Relaxed structures from a DFT study of interstitial F in a stack of amorphous HfO2 between W(110) electrodes with 6.2 more O per nm²

They can include metastable forms and reference structures, such as a clean host or a free molecule. Learned potentials proposed many of the starting structures, and made any amorphous part.

A periodic cell (FHf52O118W80), relaxed in r2SCAN:
251
Lattice="10.3903 0 0 -0.9665 10.9352 0 -1.0394 0.0606 28.8357" pbc="T T T"
W 0.117 2.058 0.029
W 7.888 2.591 0.021
W 5.164 3.402 -0.002
W 2.532 4.089 0.049
W 7.134 10.846 0.02
W -0.108 4.837 0.319
W 0.853 8.557 2.125
W 5.934 9.905 2.14
W 3.254 10.612 2.127
W 1.566 0.351 2.165
W 9.315 1.025 2.221
W 6.634 1.704 2.217
W 3.985 2.394 2.16
W 1.345 3.053 2.242
W 6.428 4.429 2.207
W 3.759 5.122 2.216
W 8.81 6.538 2.224
W 6.176 7.169 2.158
W 3.527 7.885 2.161
W 8.584 9.224 2.164
W 9.054 3.745 2.271
W 1.113 5.844 2.264
W 8.08 0.024 4.445
W 5.419 0.705 4.409
W 2.756 1.39 4.441
W 4.964 6.181 4.415
W 2.298 6.879 4.439
W -0.364 7.543 4.443
W 7.377 8.229 4.431
W 4.707 8.915 4.396
W 2.04 9.6 4.42
W -0.607 10.269 4.429
W 0.108 2.073 4.473
W 7.848 2.749 4.465
W 5.179 3.437 4.45
W 2.534 4.124 4.454
W -0.123 4.81 4.485
W 7.603 5.483 4.456
W 3.727 5.159 6.641
W 3.52 7.897 6.608
W 1.548 0.367 6.728
W 9.289 1.024 6.702
W 6.615 1.718 6.669
W 3.937 2.416 6.682
W 9.035 3.786 6.738
W 6.41 4.451 6.674
W 1.066 5.829 6.685
W 8.829 6.51 6.741
W 6.18 7.176 6.655
W 0.856 8.572 6.657
W 8.573 9.229 6.669
W 5.923 9.902 6.659
W 3.22 10.607 6.653
W 1.289 3.091 6.764
W 5.423 0.665 8.744
W 5.005 3.504 8.847
W 5.055 6.124 8.837
W 2.432 6.925 8.757
W 4.773 8.851 8.84
W 7.185 10.923 8.816
W 7.869 2.709 8.916
W 2.541 4.23 8.862
W -0.251 7.509 8.851
W 7.384 8.149 8.95
W 2.075 9.645 8.922
W -0.496 10.23 8.87
W 2.859 1.385 9.049
W 0.072 2.168 9.015
W 7.583 5.459 9.005
W -0.127 4.784 9.078
O 5.992 2.186 9.991
O 5.225 10.336 10.242
O 0.91 0.794 10.315
O 3.502 3.096 10.327
O 3.096 8.391 10.309
O 7.922 9.653 10.272
O 8.305 1.266 10.503
O 7.73 4.06 10.541
O 2.452 5.604 10.484
O -0.11 6.325 10.646
O 7.673 6.861 10.593
O 0.127 3.348 10.746
O 2.292 10.947 10.771
F 4.915 6.534 10.916
Hf 1.62 7.361 11.502
O -0.052 8.605 11.731
Hf 6.775 2.734 11.775
Hf 3.968 4.941 11.849
Hf 3.894 10.316 11.945
Hf 7.006 10.549 11.916
Hf 0.549 10.524 11.964
Hf 8.956 7.187 12.119
O 6.262 0.835 12.289
O 9.918 0.165 12.476
Hf -0.013 2.39 12.527
O 5.439 9.1 12.463
O 2.332 9.121 12.738
O 5.351 3.6 12.842
O 2.695 6.319 12.849
O 1.799 1.467 12.876
O 8.361 2.432 12.931
O 7.896 8.821 12.914
O 2.85 3.826 13.198
O 5.164 6.015 13.343
O 0.091 6.451 13.392
O 4.192 0.312 13.743
O 7.822 6.398 13.686
O -0.039 3.987 13.799
Hf 6.144 7.753 13.78
O 0.309 9.849 14.098
Hf 3.216 2.071 14.25
Hf 1.687 5.188 14.212
O 7.801 0.063 14.269
O -0.315 1.387 14.587
Hf 8.758 10.127 14.553
Hf 2.214 9.705 14.743
Hf 5.461 4.709 14.829
Hf 8.136 2.094 14.948
O 7.369 4.004 14.87
Hf 9.152 5.474 14.9
O 4.549 8.63 14.975
O 7.168 8.77 15.309
O 4.694 2.884 15.509
O 1.968 3.192 15.544
O 3.487 5.419 15.544
O 2.359 0.694 15.667
O 2.186 7.931 15.822
O 0.619 5.571 15.904
O 5.837 6.547 15.891
O -1.045 7.554 15.947
Hf 5.606 10.186 15.872
O 6.745 1.288 16.209
Hf 0.619 1.795 16.383
O 9.271 2.905 16.419
O 3.537 10.397 16.411
O -1.539 10.804 16.497
Hf 3.935 7.278 16.649
O 8.27 5.477 16.81
Hf 7.498 7.433 16.936
Hf 0.647 7.335 17.166
Hf 2.828 4.209 17.254
O 0.672 9.469 17.35
Hf 5.491 2.33 17.457
O 6.237 9.192 17.486
Hf 2.036 10.955 17.638
O 4.921 4.366 17.665
O 2.572 6.203 17.745
O 0.883 3.352 17.814
O 3.487 2.059 17.931
Hf 9.258 4.173 18.061
O 7.324 3.19 18.172
O 1.098 0.915 18.305
O -0.01 5.783 18.451
O 8.726 8.15 18.516
Hf -1.096 10.148 18.457
O 5.814 0.561 18.621
O 4.09 8.376 18.562
O 6.556 6.712 18.716
O 7.5 10.972 19.049
O 1.249 7.788 19.16
O 2.536 4.246 19.324
Hf 6.173 4.775 19.329
Hf 5.769 9.73 19.434
O 2.317 10.641 19.559
Hf 7.744 1.862 19.74
Hf 1.442 2.546 19.744
O -0.771 2.637 19.703
O 8.172 5.071 19.733
O 5.633 2.748 19.787
Hf 1.325 5.785 19.968
Hf 2.754 8.537 20.117
Hf 8.121 7.082 20.192
Hf 4.686 1.065 20.411
O -0.598 9.882 20.362
O 6.689 8.529 20.822
O 3.087 2.187 20.948
O 4.216 9.852 20.866
O 6.877 0.578 20.984
O 2.851 6.626 21.027
O -0.365 6.743 20.999
O 0.821 4.08 21.145
O 5.877 5.219 21.202
O 0.827 1.428 21.597
O 7.769 2.907 21.618
O 1.802 9.181 21.854
Hf 0.11 10.249 22.094
Hf -0.613 2.988 22.189
O 7.756 6.872 22.405
O 4.865 1.095 22.475
O 4.127 8.088 22.808
Hf 6.91 1.338 22.948
Hf 2.434 2.28 22.946
Hf 6.978 4.873 22.877
Hf 6.126 8.126 22.914
Hf 3.48 10.029 22.893
O 9.125 4.773 23.033
Hf 3.322 6.168 23.019
Hf -0.553 6.728 22.999
O 2.654 0.225 23.241
O 8.933 1.292 23.215
O -0.915 8.879 23.172
O 5.715 10.129 23.338
O 3.025 4.195 23.431
O 1.413 6.714 23.494
O 5.418 6.135 23.563
O 6.289 3.18 23.687
O 0.611 2.64 23.848
O 3.636 10.143 24.917
O 0.798 0.109 24.957
O 3.018 2.066 24.979
O 6.233 8.169 24.988
O 6.771 1.163 25.113
Hf -0.747 1.411 25.134
O 7.248 5.293 25.127
O -0.857 7.009 25.051
O 3.346 6.365 25.197
O 1.085 8.965 25.168
O 7.829 10.444 25.239
Hf -0.987 9.149 25.285
Hf 1.829 10.958 25.384
O 8.694 3.155 25.471
Hf 2.81 4.031 25.625
O 0.953 4.962 25.555
Hf 5.779 10.128 25.647
O 4.825 4.331 25.717
Hf 1.432 7.013 25.718
Hf 6.514 3.14 25.754
Hf 5.471 6.332 25.816
Hf -1.198 5.083 26.171
O -0.058 1.06 27.328
O 0.055 6.671 27.274
O 4.768 7.681 27.33
O 2.812 0.214 27.377
O 2.464 3.025 27.439
O 7.273 4.135 27.374
O 2.12 8.289 27.439
O -0.645 9.155 27.366
O 4.587 10.452 27.41
O 5.25 2.335 27.462
O 7.005 9.693 27.464
O -0.289 3.821 27.639
W 4.457 0.674 28.746
W 1.725 1.36 28.728
W -1.255 7.536 28.733
W 6.471 8.049 28.718
W 3.739 8.849 28.703
W 1.088 9.564 28.728
W -1.642 10.371 28.717
W 6.645 5.462 28.823
W 4.121 6.106 28.796
W 1.46 6.779 28.812
